Relaxed surfaces of Ca2ScPt7P3 (I-4m2)

Miller indices refer to the conventional cell with roughly a = 4.1 Å, c = 27.5 Å. A slab's termination, or an adsorbate's site, needn't be the most stable one. Unless it was free, the lattice is the bulk crystal's, which may come from another functional.

A (001) slab (2 Ca, 3 P, 7 Pt and 1 Sc atoms), relaxed in r2SCAN with the first 4 atoms held:
13
Lattice="4.0411 0 0 0 4.0411 0 0 0 27.3872" pbc="T T F"
Ca 2.021 2.021 11.995
P 0 0 13.194
Pt 2.021 0 14.509
Pt 0 2.021 14.547
Ca 0 0 7.668
Pt 2.021 2.021 8.656
P 0 2.021 9.71
Pt 0 0 10.883
Pt 0 0 16.52
Sc 2.021 2.021 16.572
Pt 2.021 0 18.562
Pt 0 2.021 18.562
P 0 0 19.817

A (116) slab (10 Ca, 15 P, 35 Pt and 5 Sc atoms), relaxed in r2SCAN:
65
Lattice="5.7149 0 0 0 16.0476 0 0 0 25.9435" pbc="T T F"
Pt 0.226 3.996 7.566
P 5.688 14.174 7.598
P 1.337 2.028 7.889
Ca 2.948 4.86 7.986
Ca 2.845 15.32 8.023
Pt 4.283 12.464 8.212
Sc 5.701 10.002 8.31
Pt 1.403 12.503 8.261
Pt 1.483 7.683 8.393
Pt 4.204 7.704 8.392
Pt 2.832 10.012 8.355
Pt 5.709 0.229 8.468
P 5.696 5.931 8.665
Pt 2.846 2.209 9.67
P 2.868 12.787 10.073
P 4.3 0.457 10.329
Ca 5.707 3.097 10.364
Sc 2.85 8.466 10.63
Pt 1.418 10.921 10.607
Pt 4.296 10.954 10.619
Ca 5.709 13.83 10.621
Pt 1.411 5.983 10.664
Pt 4.291 5.957 10.657
Pt 5.702 8.475 10.702
P 2.851 4.075 11.036
Pt 2.87 14.812 11.14
Pt 0.005 0.569 12.213
P 5.707 11.275 12.516
Ca 2.86 1.507 12.801
Pt 1.421 4.384 12.955
Pt 4.277 4.403 12.971
Pt 2.85 6.889 12.972
Sc 5.707 6.889 12.972
Pt 1.421 9.394 12.989
Pt 4.277 9.375 12.973
P 1.423 14.913 12.972
Ca 2.86 12.271 13.143
P 5.707 2.503 13.427
Pt 0.005 13.209 13.73
Pt 2.87 15.014 14.804
P 2.851 9.704 14.907
Pt 5.702 5.304 15.241
Pt 4.296 2.824 15.325
Pt 1.418 2.857 15.336
Sc 2.85 5.312 15.313
Pt 1.411 7.795 15.279
Pt 4.291 7.821 15.287
Ca 5.709 15.996 15.323
Ca 5.707 10.681 15.579
P 4.3 13.322 15.614
P 2.868 0.991 15.87
Pt 2.846 11.57 16.273
P 5.696 7.848 17.278
Pt 5.709 13.549 17.476
Pt 2.832 3.767 17.588
Sc 5.701 3.776 17.633
Pt 1.483 6.095 17.551
Pt 4.204 6.074 17.552
Pt 1.403 1.275 17.682
Pt 4.283 1.315 17.731
Ca 2.845 14.506 17.921
Ca 2.948 8.919 17.958
P 1.337 11.751 18.054
P 5.688 15.652 18.345
Pt 0.226 9.782 18.377

A (118) slab (10 Ca, 15 P, 35 Pt and 5 Sc atoms), relaxed in r2SCAN with the first 24 atoms held:
65
Lattice="5.7149 0 0 2.8575 17.7392 0 0 0 25.419" pbc="T T F"
P 1.429 0.585 11.001
Pt 2.857 16.52 11.349
Ca 2.857 3.22 11.353
Pt 1.429 6.063 11.88
Pt 4.286 6.092 11.905
P 5.715 4.137 12.126
Pt 2.857 8.534 12.094
Sc 5.715 8.534 12.094
P 5.715 12.93 12.061
Pt 4.286 10.975 12.282
Pt 7.144 11.004 12.307
Pt 2.857 0.547 12.838
Ca 2.857 13.847 12.834
P 7.144 16.483 13.186
Ca 5.715 1.379 13.538
Pt 5.715 14.679 13.534
Pt 4.286 4.222 14.066
Pt 1.429 4.251 14.09
P 2.857 11.089 14.247
P 2.857 2.296 14.311
Sc 2.857 6.692 14.279
Pt 5.715 6.692 14.279
Pt 7.144 9.134 14.468
Pt 4.286 9.163 14.492
Pt 4.213 9.872 7.635
Pt 7.202 9.869 7.631
P 5.707 8.081 7.717
Pt 2.848 12.208 7.81
Sc 5.704 12.163 7.773
P 5.683 16.482 7.766
Pt 4.289 14.677 8.038
Pt 7.116 14.72 8.094
Ca 2.867 17.534 8.398
Pt 3.036 4.329 8.647
P 4.257 2.415 8.738
Ca 5.802 5.16 9.032
Pt 2.83 0.622 9.062
Pt 1.397 7.922 9.708
Pt 4.316 7.903 9.709
Sc 2.857 10.387 9.906
P 2.867 14.747 9.919
P 2.847 6.109 9.953
Pt 5.712 10.384 9.971
Pt 7.14 12.822 10.148
Pt 4.295 12.857 10.178
Pt 5.708 2.422 10.553
Ca 5.717 15.718 10.672
Ca 5.715 11.913 15.06
Pt 2.817 16.447 15.1
P 4.231 14.588 15.359
Pt 2.823 12.741 15.843
Ca 5.716 17.221 15.812
Pt 1.388 2.32 16.133
Pt 4.301 2.353 16.18
Sc 5.701 4.847 16.444
Pt 2.839 4.857 16.399
P 5.689 0.526 16.549
P 5.703 8.961 16.471
Pt 1.488 7.19 16.602
Pt 4.206 7.17 16.603
Pt 5.688 14.302 17.067
Ca 2.985 9.976 17.253
Pt 5.985 10.765 17.767
P 7.173 12.726 17.796
Ca 2.843 15.224 17.804

A (114) slab (16 Ca, 24 P, 56 Pt and 8 Sc atoms), relaxed in r2SCAN:
104
Lattice="5.7149 0 0 0 29.4415 0 0 0 25.5921" pbc="T T F"
P 2.84 0.4 7.262
P 1.43 19.3 7.455
Ca 5.499 1.728 7.777
P 0.014 15.579 7.796
Pt 2.549 2.504 7.993
Ca 2.894 16.73 7.978
Pt 0.021 17.764 8.372
Pt 1.427 28.426 8.378
Pt 4.238 28.443 8.415
Pt 4.313 13.971 8.615
Pt 1.448 14.016 8.653
Sc 2.826 26.005 8.937
Sc 0.026 11.547 9.042
Pt 5.683 26.025 8.991
Pt 2.874 11.567 9.067
Pt 0.281 5.412 9.173
Pt 2.819 19.89 9.158
Ca 3.005 6.368 9.437
Pt 1.524 9.257 9.402
Pt 4.249 9.27 9.405
Pt 4.319 23.74 9.443
Pt 1.351 23.754 9.445
Ca 5.662 20.95 9.475
P 1.431 3.491 9.745
P 0.032 7.537 9.907
P 4.269 18.298 10.113
P 2.843 22 10.058
P 5.699 29.116 10.139
P 2.896 14.583 10.417
Ca 2.818 0.824 10.5
Pt 5.704 1.901 10.787
Ca 0.01 15.666 10.828
Pt 1.433 27.435 11.011
Pt 4.256 27.407 11.004
Pt 1.456 12.797 11.183
Pt 4.331 12.834 11.195
Pt 2.879 16.73 11.227
Sc 2.892 10.353 11.511
Sc 5.705 24.988 11.475
Pt 2.891 3.984 11.554
Pt 0.029 10.366 11.587
Pt 2.849 25.005 11.551
Pt 1.452 7.874 11.87
Pt 4.336 7.861 11.871
Pt 5.71 18.656 11.947
Pt 1.431 22.527 11.977
Pt 4.261 22.556 11.993
Ca 0.037 4.964 12.071
Ca 2.829 19.73 12.314
P 4.267 2.349 12.582
P 2.899 6.066 12.552
P 5.699 20.798 12.748
P 2.841 28.101 12.844
P 0.042 13.392 13.04
P 1.409 17.108 13.01
Ca 5.687 29.169 13.278
Ca 2.895 14.494 13.521
Pt 2.853 0.802 13.645
Pt 1.404 26.343 13.599
Pt 4.288 26.372 13.615
Pt 1.479 11.596 13.721
Pt 4.309 11.583 13.722
Pt 2.887 9.091 14.005
Pt 0.034 15.474 14.038
Pt 5.706 23.894 14.041
Sc 0.035 9.104 14.081
Sc 2.847 23.911 14.117
Pt 0.021 2.728 14.365
Pt 1.474 6.624 14.397
Pt 4.314 6.66 14.409
Pt 1.399 21.492 14.588
Pt 4.29 21.464 14.581
Ca 2.868 3.792 14.764
Pt 2.847 17.557 14.805
Ca 5.676 18.633 15.092
P 0.038 4.875 15.175
P 1.411 1.159 15.479
P 2.841 19.783 15.453
P 5.701 26.899 15.534
P 2.89 11.92 15.685
P 4.288 15.967 15.847
Pt 4.209 25.145 16.147
Pt 1.462 25.159 16.149
Ca 2.805 27.949 16.117
Pt 1.391 10.187 16.187
Pt 4.382 10.201 16.19
Ca 0.147 13.09 16.156
Pt 3.139 14.046 16.419
Pt 5.677 29.009 16.434
Pt 0.017 7.89 16.525
Sc 2.883 7.911 16.55
Pt 2.826 22.874 16.601
Sc 5.683 22.894 16.655
Pt 4.305 5.441 16.939
Pt 1.456 5.486 16.977
Pt 2.879 1.694 17.22
Pt 1.38 20.456 17.177
Pt 4.284 20.473 17.214
Ca 0.037 2.727 17.614
Pt 5.406 16.954 17.599
P 2.872 3.879 17.796
Ca 2.641 17.73 17.815
P 4.288 0.158 18.137
P 5.698 19.058 18.33
